Relaxed structures from a DFT study of PF3 adsorbed on Ir(111) precovered with 5.0 P per nm²

They can include metastable forms and reference structures, such as a clean host or a free molecule. Learned potentials proposed many of the starting structures, and made any amorphous part.

A slab (Ir150P8), relaxed in rev-vdW-DF2 with the first 100 atoms held:
158
Lattice="13.643 0 0 -6.8215 11.8152 0 0 0 27.5" pbc="T T F"
Ir 1.364 0.788 6
Ir 4.093 0.788 6
Ir 6.821 0.788 6
Ir 9.55 0.788 6
Ir 12.279 0.788 6
Ir 0 3.151 6
Ir 2.729 3.151 6
Ir 5.457 3.151 6
Ir 8.186 3.151 6
Ir 10.914 3.151 6
Ir -1.364 5.514 6
Ir 1.364 5.514 6
Ir 4.093 5.514 6
Ir 6.822 5.514 6
Ir 9.55 5.514 6
Ir -2.729 7.877 6
Ir 0 7.877 6
Ir 2.729 7.877 6
Ir 5.457 7.877 6
Ir 8.186 7.877 6
Ir -4.093 10.24 6
Ir -1.364 10.24 6
Ir 1.364 10.24 6
Ir 4.093 10.24 6
Ir 6.822 10.24 6
Ir 0 0 8.228
Ir 2.729 0 8.228
Ir 5.457 0 8.228
Ir 8.186 0 8.228
Ir 10.914 0 8.228
Ir -1.364 2.363 8.228
Ir 1.364 2.363 8.228
Ir 4.093 2.363 8.228
Ir 6.822 2.363 8.228
Ir 9.55 2.363 8.228
Ir -2.729 4.726 8.228
Ir 0 4.726 8.228
Ir 2.729 4.726 8.228
Ir 5.457 4.726 8.228
Ir 8.186 4.726 8.228
Ir -4.093 7.089 8.228
Ir -1.364 7.089 8.228
Ir 1.364 7.089 8.228
Ir 4.093 7.089 8.228
Ir 6.821 7.089 8.228
Ir -5.457 9.452 8.228
Ir -2.729 9.452 8.228
Ir 0 9.452 8.228
Ir 2.729 9.452 8.228
Ir 5.457 9.452 8.228
Ir 0 1.575 10.456
Ir 2.729 1.575 10.456
Ir 5.457 1.575 10.456
Ir 8.186 1.575 10.456
Ir 10.914 1.575 10.456
Ir -1.364 3.938 10.456
Ir 1.364 3.938 10.456
Ir 4.093 3.938 10.456
Ir 6.822 3.938 10.456
Ir 9.55 3.938 10.456
Ir -2.729 6.301 10.456
Ir 0 6.301 10.456
Ir 2.729 6.301 10.456
Ir 5.457 6.301 10.456
Ir 8.186 6.301 10.456
Ir -4.093 8.665 10.456
Ir -1.364 8.665 10.456
Ir 1.364 8.665 10.456
Ir 4.093 8.665 10.456
Ir 6.821 8.665 10.456
Ir -5.457 11.027 10.456
Ir -2.729 11.027 10.456
Ir 0 11.027 10.456
Ir 2.729 11.027 10.456
Ir 5.457 11.027 10.456
Ir 1.364 0.788 12.684
Ir 4.093 0.788 12.684
Ir 6.821 0.788 12.684
Ir 9.55 0.788 12.684
Ir 12.279 0.788 12.684
Ir 0 3.151 12.684
Ir 2.729 3.151 12.684
Ir 5.457 3.151 12.684
Ir 8.186 3.151 12.684
Ir 10.914 3.151 12.684
Ir -1.364 5.514 12.684
Ir 1.364 5.514 12.684
Ir 4.093 5.514 12.684
Ir 6.822 5.514 12.684
Ir 9.55 5.514 12.684
Ir -2.729 7.877 12.684
Ir 0 7.877 12.684
Ir 2.729 7.877 12.684
Ir 5.457 7.877 12.684
Ir 8.186 7.877 12.684
Ir -4.093 10.24 12.684
Ir -1.364 10.24 12.684
Ir 1.364 10.24 12.684
Ir 4.093 10.24 12.684
Ir 6.822 10.24 12.684
Ir 1.379 2.36 14.896
Ir 4.087 2.363 14.896
Ir 6.815 2.369 14.89
Ir 9.567 2.356 14.892
Ir 12.271 2.357 14.898
Ir -2.73 4.729 14.889
Ir -0.003 4.734 14.899
Ir 2.732 4.722 14.898
Ir 5.453 4.718 14.919
Ir 8.18 4.731 14.898
Ir -4.089 7.089 14.909
Ir -1.368 7.085 14.9
Ir 1.368 7.086 14.901
Ir 4.097 7.086 14.901
Ir 6.818 7.091 14.887
Ir -2.729 9.454 14.885
Ir 0.007 9.466 14.9
Ir 2.726 9.452 14.894
Ir 5.461 9.457 14.902
Ir 8.184 9.451 14.91
Ir -6.819 11.814 14.891
Ir -4.097 11.813 14.912
Ir -1.364 11.809 14.911
Ir 1.361 11.808 14.899
Ir 4.086 11.813 14.916
Ir 2.71 1.549 17.138
Ir 5.481 1.565 17.132
Ir 8.183 1.639 17.141
Ir 10.915 1.575 17.057
Ir 6.838 3.93 17.067
Ir -2.731 6.325 17.143
Ir -0.011 6.321 17.065
Ir 2.732 6.325 17.126
Ir 5.429 6.285 17.145
Ir -4.12 8.648 17.142
Ir 4.121 8.651 17.127
Ir 6.822 8.694 17.142
Ir -2.735 11.05 17.142
Ir -0.028 11.021 17.134
Ir 5.431 11.017 17.139
Ir -0.004 1.637 17.153
Ir -1.323 3.909 17.16
Ir 1.307 3.926 17.159
Ir 9.493 3.917 17.157
Ir 8.216 6.282 17.151
Ir -1.306 8.626 17.162
Ir 1.318 8.625 17.154
Ir -5.434 11.008 17.154
Ir 4.122 3.962 17.298
Ir 2.759 11.051 17.284
P -0.008 0.019 18.803
P 8.04 0.13 18.847
P 10.912 4.708 18.801
P 6.821 7.085 18.806
P 2.745 9.264 18.848
P -2.715 9.438 18.801
P 4.118 2.177 18.857
P 2.559 4.841 18.86

A slab (Ir150P8), relaxed in rev-vdW-DF2 with the first 100 atoms held:
158
Lattice="13.643 0 0 -6.8215 11.8152 0 0 0 27.5" pbc="T T F"
Ir 1.364 0.788 6
Ir 4.093 0.788 6
Ir 6.821 0.788 6
Ir 9.55 0.788 6
Ir 12.279 0.788 6
Ir 0 3.151 6
Ir 2.729 3.151 6
Ir 5.457 3.151 6
Ir 8.186 3.151 6
Ir 10.914 3.151 6
Ir -1.364 5.514 6
Ir 1.364 5.514 6
Ir 4.093 5.514 6
Ir 6.822 5.514 6
Ir 9.55 5.514 6
Ir -2.729 7.877 6
Ir 0 7.877 6
Ir 2.729 7.877 6
Ir 5.457 7.877 6
Ir 8.186 7.877 6
Ir -4.093 10.24 6
Ir -1.364 10.24 6
Ir 1.364 10.24 6
Ir 4.093 10.24 6
Ir 6.822 10.24 6
Ir 0 0 8.228
Ir 2.729 0 8.228
Ir 5.457 0 8.228
Ir 8.186 0 8.228
Ir 10.914 0 8.228
Ir -1.364 2.363 8.228
Ir 1.364 2.363 8.228
Ir 4.093 2.363 8.228
Ir 6.822 2.363 8.228
Ir 9.55 2.363 8.228
Ir -2.729 4.726 8.228
Ir 0 4.726 8.228
Ir 2.729 4.726 8.228
Ir 5.457 4.726 8.228
Ir 8.186 4.726 8.228
Ir -4.093 7.089 8.228
Ir -1.364 7.089 8.228
Ir 1.364 7.089 8.228
Ir 4.093 7.089 8.228
Ir 6.821 7.089 8.228
Ir -5.457 9.452 8.228
Ir -2.729 9.452 8.228
Ir 0 9.452 8.228
Ir 2.729 9.452 8.228
Ir 5.457 9.452 8.228
Ir 0 1.575 10.456
Ir 2.729 1.575 10.456
Ir 5.457 1.575 10.456
Ir 8.186 1.575 10.456
Ir 10.914 1.575 10.456
Ir -1.364 3.938 10.456
Ir 1.364 3.938 10.456
Ir 4.093 3.938 10.456
Ir 6.822 3.938 10.456
Ir 9.55 3.938 10.456
Ir -2.729 6.301 10.456
Ir 0 6.301 10.456
Ir 2.729 6.301 10.456
Ir 5.457 6.301 10.456
Ir 8.186 6.301 10.456
Ir -4.093 8.665 10.456
Ir -1.364 8.665 10.456
Ir 1.364 8.665 10.456
Ir 4.093 8.665 10.456
Ir 6.821 8.665 10.456
Ir -5.457 11.027 10.456
Ir -2.729 11.027 10.456
Ir 0 11.027 10.456
Ir 2.729 11.027 10.456
Ir 5.457 11.027 10.456
Ir 1.364 0.788 12.684
Ir 4.093 0.788 12.684
Ir 6.821 0.788 12.684
Ir 9.55 0.788 12.684
Ir 12.279 0.788 12.684
Ir 0 3.151 12.684
Ir 2.729 3.151 12.684
Ir 5.457 3.151 12.684
Ir 8.186 3.151 12.684
Ir 10.914 3.151 12.684
Ir -1.364 5.514 12.684
Ir 1.364 5.514 12.684
Ir 4.093 5.514 12.684
Ir 6.822 5.514 12.684
Ir 9.55 5.514 12.684
Ir -2.729 7.877 12.684
Ir 0 7.877 12.684
Ir 2.729 7.877 12.684
Ir 5.457 7.877 12.684
Ir 8.186 7.877 12.684
Ir -4.093 10.24 12.684
Ir -1.364 10.24 12.684
Ir 1.364 10.24 12.684
Ir 4.093 10.24 12.684
Ir 6.822 10.24 12.684
Ir 2.737 0.009 14.895
Ir 5.451 0.001 14.916
Ir 10.899 0.004 14.875
Ir -1.364 2.368 14.92
Ir 1.353 2.37 14.898
Ir 4.099 2.36 14.924
Ir 6.825 2.372 14.883
Ir 9.551 2.368 14.893
Ir 0.002 4.72 14.909
Ir 2.747 4.722 14.862
Ir 5.455 4.725 14.896
Ir 8.188 4.727 14.919
Ir 10.9 4.723 14.885
Ir -4.096 7.093 14.89
Ir -1.363 7.096 14.899
Ir 1.369 7.093 14.919
Ir 4.09 7.085 14.912
Ir 6.831 7.08 14.881
Ir -2.72 9.44 14.886
Ir 2.728 9.447 14.918
Ir -0.006 9.458 14.891
Ir 5.474 9.458 14.892
Ir 8.18 9.453 14.922
Ir 1.379 11.81 14.892
Ir 6.824 11.801 14.897
Ir 8.117 1.544 17.145
Ir 1.392 3.943 17.145
Ir 4.032 3.946 17.146
Ir 6.842 3.912 17.139
Ir 9.559 3.967 17.136
Ir -2.665 6.261 17.148
Ir -0.03 6.304 17.078
Ir 2.686 6.281 17.143
Ir 8.156 6.299 17.131
Ir 5.485 6.353 17.145
Ir -1.384 8.659 17.126
Ir -2.776 11.023 17.145
Ir 2.754 11.045 17.058
Ir 10.947 1.525 17.157
Ir -0.001 1.588 17.152
Ir 2.724 1.572 17.159
Ir 5.472 1.558 17.163
Ir -1.364 3.959 17.163
Ir -4.074 8.714 17.153
Ir 4.08 8.667 17.151
Ir 6.794 8.66 17.151
Ir -5.472 11.023 17.156
Ir 5.425 11.044 17.154
Ir 0.027 11.055 17.156
Ir 1.368 8.658 17.294
P 9.534 2.344 18.785
P 0.018 3.169 18.846
P 5.452 4.734 18.79
P -4.074 7.079 18.786
P 6.79 10.247 18.844
P 4.084 0.782 18.851
P 2.852 7.783 18.883
P -0.152 9.534 18.863

A slab (Ir150P8), relaxed in rev-vdW-DF2 with the first 100 atoms held:
158
Lattice="13.643 0 0 -6.8215 11.8152 0 0 0 27.5" pbc="T T F"
Ir 1.364 0.788 6
Ir 4.093 0.788 6
Ir 6.821 0.788 6
Ir 9.55 0.788 6
Ir 12.279 0.788 6
Ir 0 3.151 6
Ir 2.729 3.151 6
Ir 5.457 3.151 6
Ir 8.186 3.151 6
Ir 10.914 3.151 6
Ir -1.364 5.514 6
Ir 1.364 5.514 6
Ir 4.093 5.514 6
Ir 6.822 5.514 6
Ir 9.55 5.514 6
Ir -2.729 7.877 6
Ir 0 7.877 6
Ir 2.729 7.877 6
Ir 5.457 7.877 6
Ir 8.186 7.877 6
Ir -4.093 10.24 6
Ir -1.364 10.24 6
Ir 1.364 10.24 6
Ir 4.093 10.24 6
Ir 6.822 10.24 6
Ir 0 0 8.228
Ir 2.729 0 8.228
Ir 5.457 0 8.228
Ir 8.186 0 8.228
Ir 10.914 0 8.228
Ir -1.364 2.363 8.228
Ir 1.364 2.363 8.228
Ir 4.093 2.363 8.228
Ir 6.822 2.363 8.228
Ir 9.55 2.363 8.228
Ir -2.729 4.726 8.228
Ir 0 4.726 8.228
Ir 2.729 4.726 8.228
Ir 5.457 4.726 8.228
Ir 8.186 4.726 8.228
Ir -4.093 7.089 8.228
Ir -1.364 7.089 8.228
Ir 1.364 7.089 8.228
Ir 4.093 7.089 8.228
Ir 6.821 7.089 8.228
Ir -5.457 9.452 8.228
Ir -2.729 9.452 8.228
Ir 0 9.452 8.228
Ir 2.729 9.452 8.228
Ir 5.457 9.452 8.228
Ir 0 1.575 10.456
Ir 2.729 1.575 10.456
Ir 5.457 1.575 10.456
Ir 8.186 1.575 10.456
Ir 10.914 1.575 10.456
Ir -1.364 3.938 10.456
Ir 1.364 3.938 10.456
Ir 4.093 3.938 10.456
Ir 6.822 3.938 10.456
Ir 9.55 3.938 10.456
Ir -2.729 6.301 10.456
Ir 0 6.301 10.456
Ir 2.729 6.301 10.456
Ir 5.457 6.301 10.456
Ir 8.186 6.301 10.456
Ir -4.093 8.665 10.456
Ir -1.364 8.665 10.456
Ir 1.364 8.665 10.456
Ir 4.093 8.665 10.456
Ir 6.821 8.665 10.456
Ir -5.457 11.027 10.456
Ir -2.729 11.027 10.456
Ir 0 11.027 10.456
Ir 2.729 11.027 10.456
Ir 5.457 11.027 10.456
Ir 1.364 0.788 12.684
Ir 4.093 0.788 12.684
Ir 6.821 0.788 12.684
Ir 9.55 0.788 12.684
Ir 12.279 0.788 12.684
Ir 0 3.151 12.684
Ir 2.729 3.151 12.684
Ir 5.457 3.151 12.684
Ir 8.186 3.151 12.684
Ir 10.914 3.151 12.684
Ir -1.364 5.514 12.684
Ir 1.364 5.514 12.684
Ir 4.093 5.514 12.684
Ir 6.822 5.514 12.684
Ir 9.55 5.514 12.684
Ir -2.729 7.877 12.684
Ir 0 7.877 12.684
Ir 2.729 7.877 12.684
Ir 5.457 7.877 12.684
Ir 8.186 7.877 12.684
Ir -4.093 10.24 12.684
Ir -1.364 10.24 12.684
Ir 1.364 10.24 12.684
Ir 4.093 10.24 12.684
Ir 6.822 10.24 12.684
Ir -0.001 0.003 14.911
Ir 2.727 0.003 14.886
Ir 5.459 0.005 14.9
Ir -1.365 2.363 14.889
Ir 1.366 2.366 14.909
Ir 4.093 2.365 14.902
Ir 6.825 2.366 14.896
Ir 9.544 2.374 14.9
Ir -2.723 4.724 14.911
Ir 0.004 4.723 14.91
Ir 2.728 4.725 14.889
Ir 5.466 4.727 14.919
Ir 8.19 4.717 14.897
Ir -4.086 7.089 14.896
Ir -1.362 7.086 14.886
Ir 1.37 7.086 14.903
Ir 4.099 7.095 14.918
Ir 6.802 7.079 14.887
Ir -2.739 9.447 14.901
Ir 0.005 9.449 14.897
Ir -5.452 9.458 14.896
Ir 2.734 9.453 14.896
Ir 5.452 9.459 14.898
Ir 1.36 11.813 14.905
Ir 4.103 11.804 14.896
Ir 10.857 1.544 17.147
Ir 0.03 1.562 17.149
Ir 2.727 1.603 17.14
Ir 5.429 1.564 17.132
Ir 1.339 3.922 17.148
Ir 4.122 3.922 17.148
Ir 9.585 3.936 17.139
Ir -1.361 3.971 17.14
Ir -2.75 6.294 17.144
Ir 0.027 6.286 17.148
Ir 2.727 6.333 17.145
Ir 5.461 6.301 17.062
Ir 8.19 6.365 17.139
Ir 1.343 8.648 17.126
Ir 6.879 8.639 17.141
Ir -4.104 8.659 17.064
Ir -5.478 11.016 17.145
Ir -0.026 11.014 17.066
Ir 5.472 11.053 17.135
Ir 8.226 1.538 17.157
Ir -1.366 8.725 17.155
Ir -2.673 10.995 17.161
Ir 2.716 11.076 17.16
Ir 6.789 3.962 17.287
Ir 4.095 8.628 17.294
P 12.26 2.356 18.797
P 2.734 4.73 18.809
P 8.335 4.858 18.847
P -1.365 7.11 18.803
P -4.075 11.806 18.802
P 6.805 2.17 18.853
P 2.549 9.531 18.858
P 5.647 9.514 18.851

A slab (Ir150P8), relaxed in rev-vdW-DF2 with the first 100 atoms held:
158
Lattice="13.643 0 0 -6.8215 11.8152 0 0 0 27.5" pbc="T T F"
Ir 1.364 0.788 6
Ir 4.093 0.788 6
Ir 6.821 0.788 6
Ir 9.55 0.788 6
Ir 12.279 0.788 6
Ir 0 3.151 6
Ir 2.729 3.151 6
Ir 5.457 3.151 6
Ir 8.186 3.151 6
Ir 10.914 3.151 6
Ir -1.364 5.514 6
Ir 1.364 5.514 6
Ir 4.093 5.514 6
Ir 6.822 5.514 6
Ir 9.55 5.514 6
Ir -2.729 7.877 6
Ir 0 7.877 6
Ir 2.729 7.877 6
Ir 5.457 7.877 6
Ir 8.186 7.877 6
Ir -4.093 10.24 6
Ir -1.364 10.24 6
Ir 1.364 10.24 6
Ir 4.093 10.24 6
Ir 6.822 10.24 6
Ir 0 0 8.228
Ir 2.729 0 8.228
Ir 5.457 0 8.228
Ir 8.186 0 8.228
Ir 10.914 0 8.228
Ir -1.364 2.363 8.228
Ir 1.364 2.363 8.228
Ir 4.093 2.363 8.228
Ir 6.822 2.363 8.228
Ir 9.55 2.363 8.228
Ir -2.729 4.726 8.228
Ir 0 4.726 8.228
Ir 2.729 4.726 8.228
Ir 5.457 4.726 8.228
Ir 8.186 4.726 8.228
Ir -4.093 7.089 8.228
Ir -1.364 7.089 8.228
Ir 1.364 7.089 8.228
Ir 4.093 7.089 8.228
Ir 6.821 7.089 8.228
Ir -5.457 9.452 8.228
Ir -2.729 9.452 8.228
Ir 0 9.452 8.228
Ir 2.729 9.452 8.228
Ir 5.457 9.452 8.228
Ir 0 1.575 10.456
Ir 2.729 1.575 10.456
Ir 5.457 1.575 10.456
Ir 8.186 1.575 10.456
Ir 10.914 1.575 10.456
Ir -1.364 3.938 10.456
Ir 1.364 3.938 10.456
Ir 4.093 3.938 10.456
Ir 6.822 3.938 10.456
Ir 9.55 3.938 10.456
Ir -2.729 6.301 10.456
Ir 0 6.301 10.456
Ir 2.729 6.301 10.456
Ir 5.457 6.301 10.456
Ir 8.186 6.301 10.456
Ir -4.093 8.665 10.456
Ir -1.364 8.665 10.456
Ir 1.364 8.665 10.456
Ir 4.093 8.665 10.456
Ir 6.821 8.665 10.456
Ir -5.457 11.027 10.456
Ir -2.729 11.027 10.456
Ir 0 11.027 10.456
Ir 2.729 11.027 10.456
Ir 5.457 11.027 10.456
Ir 1.364 0.788 12.684
Ir 4.093 0.788 12.684
Ir 6.821 0.788 12.684
Ir 9.55 0.788 12.684
Ir 12.279 0.788 12.684
Ir 0 3.151 12.684
Ir 2.729 3.151 12.684
Ir 5.457 3.151 12.684
Ir 8.186 3.151 12.684
Ir 10.914 3.151 12.684
Ir -1.364 5.514 12.684
Ir 1.364 5.514 12.684
Ir 4.093 5.514 12.684
Ir 6.822 5.514 12.684
Ir 9.55 5.514 12.684
Ir -2.729 7.877 12.684
Ir 0 7.877 12.684
Ir 2.729 7.877 12.684
Ir 5.457 7.877 12.684
Ir 8.186 7.877 12.684
Ir -4.093 10.24 12.684
Ir -1.364 10.24 12.684
Ir 1.364 10.24 12.684
Ir 4.093 10.24 12.684
Ir 6.822 10.24 12.684
Ir -0.002 0.006 14.872
Ir 10.911 0.003 14.905
Ir -1.364 2.368 14.884
Ir 1.369 2.363 14.896
Ir 4.095 2.368 14.918
Ir 6.82 2.365 14.916
Ir 9.549 2.365 14.894
Ir -2.727 4.724 14.919
Ir -0.005 4.723 14.916
Ir 2.723 4.728 14.872
Ir 5.466 4.722 14.912
Ir 8.185 4.729 14.884
Ir -1.356 7.081 14.909
Ir 1.373 7.105 14.893
Ir 4.085 7.092 14.894
Ir 6.824 7.088 14.893
Ir 9.534 7.088 14.865
Ir -5.447 9.443 14.915
Ir -2.729 9.457 14.917
Ir 0.002 9.451 14.905
Ir 2.723 9.456 14.897
Ir 5.454 9.455 14.901
Ir -4.097 11.812 14.916
Ir -1.356 11.805 14.864
Ir 1.373 11.803 14.897
Ir -0.047 1.553 17.137
Ir 10.968 1.552 17.15
Ir 6.819 3.936 17.147
Ir 9.521 3.968 17.148
Ir 2.721 6.274 17.062
Ir 8.243 6.274 17.135
Ir -1.382 8.649 17.138
Ir 4.126 8.646 17.126
Ir 5.495 11.041 17.063
Ir -0.021 11.089 17.131
Ir 2.746 11.056 17.142
Ir 8.169 1.534 17.155
Ir 2.745 1.567 17.159
Ir 5.45 1.559 17.154
Ir -1.362 3.944 17.152
Ir 1.394 3.98 17.151
Ir 4.093 3.969 17.164
Ir -2.751 6.323 17.155
Ir 0.025 6.284 17.158
Ir 5.406 6.304 17.152
Ir -4.064 8.653 17.15
Ir 6.798 8.708 17.153
Ir -5.482 11.011 17.166
Ir -2.741 11.06 17.152
Ir 1.366 8.628 17.278
P 1.342 2.367 18.8
P 9.565 2.353 18.802
P 5.452 3.148 18.843
P -1.376 5.529 18.843
P 6.834 7.083 18.787
P -0.167 9.542 18.845
P 2.913 9.515 18.849
P -4.098 10.235 18.845

A slab (F3Ir150P9), relaxed in rev-vdW-DF2 with the first 100 atoms held:
162
Lattice="13.643 0 0 -6.8215 11.8152 0 0 0 27.5" pbc="T T F"
Ir 1.364 0.788 6
Ir 4.093 0.788 6
Ir 6.821 0.788 6
Ir 9.55 0.788 6
Ir 12.279 0.788 6
Ir 0 3.151 6
Ir 2.729 3.151 6
Ir 5.457 3.151 6
Ir 8.186 3.151 6
Ir 10.914 3.151 6
Ir -1.364 5.514 6
Ir 1.364 5.514 6
Ir 4.093 5.514 6
Ir 6.822 5.514 6
Ir 9.55 5.514 6
Ir -2.729 7.877 6
Ir 0 7.877 6
Ir 2.729 7.877 6
Ir 5.457 7.877 6
Ir 8.186 7.877 6
Ir -4.093 10.24 6
Ir -1.364 10.24 6
Ir 1.364 10.24 6
Ir 4.093 10.24 6
Ir 6.822 10.24 6
Ir 0 0 8.228
Ir 2.729 0 8.228
Ir 5.457 0 8.228
Ir 8.186 0 8.228
Ir 10.914 0 8.228
Ir -1.364 2.363 8.228
Ir 1.364 2.363 8.228
Ir 4.093 2.363 8.228
Ir 6.822 2.363 8.228
Ir 9.55 2.363 8.228
Ir -2.729 4.726 8.228
Ir 0 4.726 8.228
Ir 2.729 4.726 8.228
Ir 5.457 4.726 8.228
Ir 8.186 4.726 8.228
Ir -4.093 7.089 8.228
Ir -1.364 7.089 8.228
Ir 1.364 7.089 8.228
Ir 4.093 7.089 8.228
Ir 6.821 7.089 8.228
Ir -5.457 9.452 8.228
Ir -2.729 9.452 8.228
Ir 0 9.452 8.228
Ir 2.729 9.452 8.228
Ir 5.457 9.452 8.228
Ir 0 1.575 10.456
Ir 2.729 1.575 10.456
Ir 5.457 1.575 10.456
Ir 8.186 1.575 10.456
Ir 10.914 1.575 10.456
Ir -1.364 3.938 10.456
Ir 1.364 3.938 10.456
Ir 4.093 3.938 10.456
Ir 6.822 3.938 10.456
Ir 9.55 3.938 10.456
Ir -2.729 6.301 10.456
Ir 0 6.301 10.456
Ir 2.729 6.301 10.456
Ir 5.457 6.301 10.456
Ir 8.186 6.301 10.456
Ir -4.093 8.665 10.456
Ir -1.364 8.665 10.456
Ir 1.364 8.665 10.456
Ir 4.093 8.665 10.456
Ir 6.821 8.665 10.456
Ir -5.457 11.027 10.456
Ir -2.729 11.027 10.456
Ir 0 11.027 10.456
Ir 2.729 11.027 10.456
Ir 5.457 11.027 10.456
Ir 1.364 0.788 12.684
Ir 4.093 0.788 12.684
Ir 6.821 0.788 12.684
Ir 9.55 0.788 12.684
Ir 12.279 0.788 12.684
Ir 0 3.151 12.684
Ir 2.729 3.151 12.684
Ir 5.457 3.151 12.684
Ir 8.186 3.151 12.684
Ir 10.914 3.151 12.684
Ir -1.364 5.514 12.684
Ir 1.364 5.514 12.684
Ir 4.093 5.514 12.684
Ir 6.822 5.514 12.684
Ir 9.55 5.514 12.684
Ir -2.729 7.877 12.684
Ir 0 7.877 12.684
Ir 2.729 7.877 12.684
Ir 5.457 7.877 12.684
Ir 8.186 7.877 12.684
Ir -4.093 10.24 12.684
Ir -1.364 10.24 12.684
Ir 1.364 10.24 12.684
Ir 4.093 10.24 12.684
Ir 6.822 10.24 12.684
Ir 2.724 0.011 14.913
Ir 10.915 0.003 14.893
Ir -1.361 2.366 14.927
Ir 1.354 2.369 14.899
Ir 4.102 2.358 14.916
Ir 6.825 2.372 14.883
Ir 9.549 2.365 14.885
Ir 0.002 4.721 14.902
Ir 2.745 4.727 14.856
Ir 5.455 4.726 14.893
Ir 8.189 4.728 14.914
Ir 10.897 4.727 14.879
Ir -1.363 7.097 14.893
Ir 1.371 7.094 14.914
Ir 4.094 7.089 14.91
Ir 6.83 7.098 14.924
Ir 9.542 7.095 14.886
Ir -2.724 9.439 14.886
Ir 2.727 9.446 14.912
Ir 8.166 9.441 14.928
Ir -0.006 9.458 14.888
Ir 5.484 9.451 14.904
Ir -1.372 11.813 14.913
Ir 1.379 11.807 14.888
Ir 6.825 11.804 14.887
Ir 8.118 1.541 17.146
Ir 10.912 1.545 17.148
Ir 1.397 3.944 17.139
Ir 4.025 3.939 17.137
Ir 6.842 3.91 17.137
Ir -1.372 3.962 17.149
Ir 9.557 3.963 17.131
Ir -2.655 6.259 17.128
Ir -0.028 6.306 17.071
Ir 2.687 6.282 17.137
Ir 5.465 6.314 17.141
Ir 8.171 6.279 17.13
Ir -4.085 8.72 17.14
Ir -1.383 8.658 17.124
Ir 4.076 8.674 17.135
Ir -5.443 10.998 17.143
Ir 2.742 11.043 17.06
Ir 5.391 11.015 17.131
Ir -0.006 1.614 17.226
Ir 2.748 1.589 17.153
Ir 5.473 1.554 17.16
Ir -2.768 11.021 17.154
Ir 0.026 11.054 17.153
Ir 1.362 8.656 17.289
Ir 6.787 8.636 17.404
P 9.517 2.356 18.797
P 5.437 4.689 18.79
P -4.019 7.061 18.77
P 6.803 11.737 18.815
P 4.092 0.785 18.855
P 0.01 3.315 18.869
P 2.837 7.78 18.875
P -0.155 9.535 18.861
P 6.683 8.547 19.563
F 6.66 7.164 20.311
F 5.468 9.197 20.322
F 7.834 9.205 20.414
